Relaxed structures from a DFT study of AlBr3 (P21/c)

They can include metastable forms and reference structures, such as a clean host or a free molecule. Learned potentials proposed many of the starting structures, and made any amorphous part.

A crystal (AlBr3), relaxed in rev-vdW-DF2:
{"group": "P2_1/c", "cell": {"a": 7.541, "b": 6.977, "c": 10.174, "beta": 96.82}, "sites": [["Al", "4e", 0.2998, 0.0944, 0.4497], ["Br", "4e", 0.092, 0.5885, 0.8306], ["Br", "4e", 0.2489, 0.0951, 0.9929], ["Br", "4e", 0.4212, 0.5708, 0.1517]]}
